Relaxed crystal structures

LaHCl (R-3m), relaxed in r2SCAN+rVV10:
{"group": "R-3m", "cell": {"a": 4.084, "c": 27.698}, "sites": [["La", "6c", 0, 0, 0.1126], ["H", "6c", 0, 0, 0.199], ["Cl", "6c", 0, 0, 0.3844]]}

LaGeCl (R-3m), relaxed in r2SCAN+rVV10:
{"group": "R-3m", "cell": {"a": 4.336, "c": 29.334}, "sites": [["La", "6c", 0, 0, 0.0703], ["Ge", "6c", 0, 0, 0.3383], ["Cl", "6c", 0, 0, 0.2086]]}

ThHCl (R-3m), relaxed in r2SCAN+rVV10:
{"group": "R-3m", "cell": {"a": 3.627, "c": 31.163}, "sites": [["Th", "6c", 0, 0, 0.1108], ["H", "6c", 0, 0, 0.1868], ["Cl", "6c", 0, 0, 0.3806]]}

ThOCl (R-3m), relaxed in r2SCAN+rVV10:
{"group": "R-3m", "cell": {"a": 4.027, "c": 28.022}, "sites": [["Th", "6c", 0, 0, 0.1169], ["O", "6c", 0, 0, 0.2012], ["Cl", "6c", 0, 0, 0.384]]}

LaGeI (R-3m), relaxed in r2SCAN+rVV10:
{"group": "R-3m", "cell": {"a": 4.388, "c": 35.093}, "sites": [["La", "6c", 0, 0, 0.0581], ["Ge", "6c", 0, 0, 0.3368], ["I", "6c", 0, 0, 0.2152]]}

LaSnI (R-3m), relaxed in r2SCAN+rVV10:
{"group": "R-3m", "cell": {"a": 4.772, "c": 33.956}, "sites": [["La", "6c", 0, 0, 0.0625], ["Sn", "6c", 0, 0, 0.3405], ["I", "6c", 0, 0, 0.2144]]}

BaSnI (R-3m), relaxed in r2SCAN:
{"group": "R-3m", "cell": {"a": 4.821, "c": 39.341}, "sites": [["Ba", "6c", 0, 0, 0.0704], ["Sn", "6c", 0, 0, 0.3479], ["I", "6c", 0, 0, 0.2126]]}

SrHgI (R-3m), relaxed in r2SCAN:
{"group": "R-3m", "cell": {"a": 4.997, "c": 32.629}, "sites": [["Sr", "6c", 0, 0, 0.0611], ["Hg", "6c", 0, 0, 0.3354], ["I", "6c", 0, 0, 0.2198]]}

LaAlI (R-3m), relaxed in r2SCAN:
{"group": "R-3m", "cell": {"a": 4.434, "c": 36.863}, "sites": [["La", "6c", 0, 0, 0.0598], ["Al", "6c", 0, 0, 0.338], ["I", "6c", 0, 0, 0.217]]}

LaInI (R-3m), relaxed in r2SCAN:
{"group": "R-3m", "cell": {"a": 4.664, "c": 36.347}, "sites": [["La", "6c", 0, 0, 0.0623], ["In", "6c", 0, 0, 0.3457], ["I", "6c", 0, 0, 0.217]]}

LaInI (R-3m), relaxed in r2SCAN+rVV10:
{"group": "R-3m", "cell": {"a": 4.638, "c": 35.249}, "sites": [["La", "6c", 0, 0, 0.0639], ["In", "6c", 0, 0, 0.3459], ["I", "6c", 0, 0, 0.2139]]}

LaCdI (R-3m), relaxed in r2SCAN+rVV10:
{"group": "R-3m", "cell": {"a": 4.684, "c": 34.227}, "sites": [["La", "6c", 0, 0, 0.0619], ["Cd", "6c", 0, 0, 0.3377], ["I", "6c", 0, 0, 0.2146]]}

InAcI (R-3m), relaxed in r2SCAN+rVV10:
{"group": "R-3m", "cell": {"a": 4.735, "c": 36.255}, "sites": [["Ac", "6c", 0, 0, 0.0645], ["In", "6c", 0, 0, 0.3451], ["I", "6c", 0, 0, 0.212]]}

TlLaI (R-3m), relaxed in r2SCAN:
{"group": "R-3m", "cell": {"a": 4.742, "c": 35.744}, "sites": [["La", "6c", 0, 0, 0.0621], ["Tl", "6c", 0, 0, 0.3491], ["I", "6c", 0, 0, 0.2173]]}

LaGeBr (R-3m), relaxed in r2SCAN+rVV10:
{"group": "R-3m", "cell": {"a": 4.343, "c": 32.217}, "sites": [["La", "6c", 0, 0, 0.0637], ["Ge", "6c", 0, 0, 0.3375], ["Br", "6c", 0, 0, 0.2128]]}
